Relaxed structures: In0.875Ga0.125P/In0.125Ga0.875P on AlAs(001)

Each layer is strained to the substrate's lattice, and an alloy is one quasirandom cell.

A superlattice of the two layers (Ga23In25P48), relaxed in r2SCAN:
96
Lattice="8.0115 0 0 0 8.0115 0 0 0 33.9928" pbc="T T T"
In 0.025 4.023 0.779
Ga 3.974 4.02 0.824
In 0.029 7.985 0.763
In 3.978 7.987 0.783
P 2.088 4.018 2.248
P 5.918 4.002 2.177
P 6.016 0.001 2.252
P 1.996 8.003 2.324
In 5.994 5.99 3.742
In 2.015 2.022 3.814
In 5.995 2.02 3.752
In 2.013 5.991 3.811
P 4.034 2.004 5.33
P 7.981 2.011 5.31
P 4.025 6.008 5.301
P 7.988 5.998 5.282
In 4.036 4.023 6.834
In 7.979 4.022 6.83
In 4.033 7.994 6.834
In 7.977 7.992 6.833
P 2.008 0.002 8.317
P 2.001 4.006 8.298
P 6.008 4.106 8.406
P 5.995 7.91 8.424
In 2.023 2.016 9.824
In 5.994 2.013 9.822
In 2.018 5.998 9.824
Ga 5.995 5.995 9.83
P 7.911 6.014 11.211
P 0 1.995 11.302
P 4.105 5.927 11.281
P 4.012 2.089 11.372
Ga 4.033 4.025 12.714
In 7.987 4.027 12.766
In 4.032 7.993 12.77
In 7.984 7.988 12.784
P 2.128 4.023 14.111
P 5.883 4.011 14.176
P 6.003 0.001 14.331
P 2.007 8.01 14.264
In 2.052 2.06 15.72
In 2.05 5.965 15.711
In 5.959 2.056 15.777
In 5.955 5.962 15.777
P 0.015 2.137 17.22
P 0.025 5.883 17.19
P 3.969 6.005 17.338
P 3.989 2.011 17.365
Ga 0.027 4.029 18.626
In 0.028 8 18.566
Ga 3.977 7.996 18.646
Ga 3.982 4.025 18.653
P 6.016 4.104 19.902
P 1.999 4.009 20.002
P 5.93 7.916 19.955
P 2.079 0.004 20.057
Ga 2.015 2.015 21.346
In 6.001 2.017 21.322
Ga 2.014 6.001 21.339
Ga 5.998 5.999 21.322
P 8.009 6.011 22.643
P 0.091 2.002 22.72
P 3.918 2.011 22.737
P 4.009 5.998 22.66
Ga 0.016 4.02 23.987
Ga 3.993 4.019 23.989
Ga 0.016 7.998 23.99
Ga 3.992 7.997 23.994
P 6.011 0.001 25.292
P 2.015 4.019 25.297
P 6 4.005 25.274
P 2.002 7.999 25.315
Ga 2.014 2.014 26.603
Ga 6 2.014 26.599
Ga 2.013 5.998 26.599
Ga 5.999 5.998 26.594
P 4.008 1.996 27.939
P 0 2.081 27.885
P 0.011 5.931 27.86
P 3.994 6.012 27.914
Ga 0.016 4.022 29.237
Ga 3.996 4.02 29.228
In 0.02 7.997 29.311
Ga 3.995 7.992 29.257
P 6.005 4.092 30.505
P 2.014 4.006 30.576
P 5.887 7.912 30.645
P 2.133 0.001 30.714
Ga 2.055 2.047 31.964
In 5.969 2.041 31.978
Ga 2.045 5.965 31.957
Ga 5.963 5.956 31.959
P 0.002 5.997 33.194
P 0.112 2.004 33.281
P 3.999 5.883 33.339
P 3.904 2.118 33.426
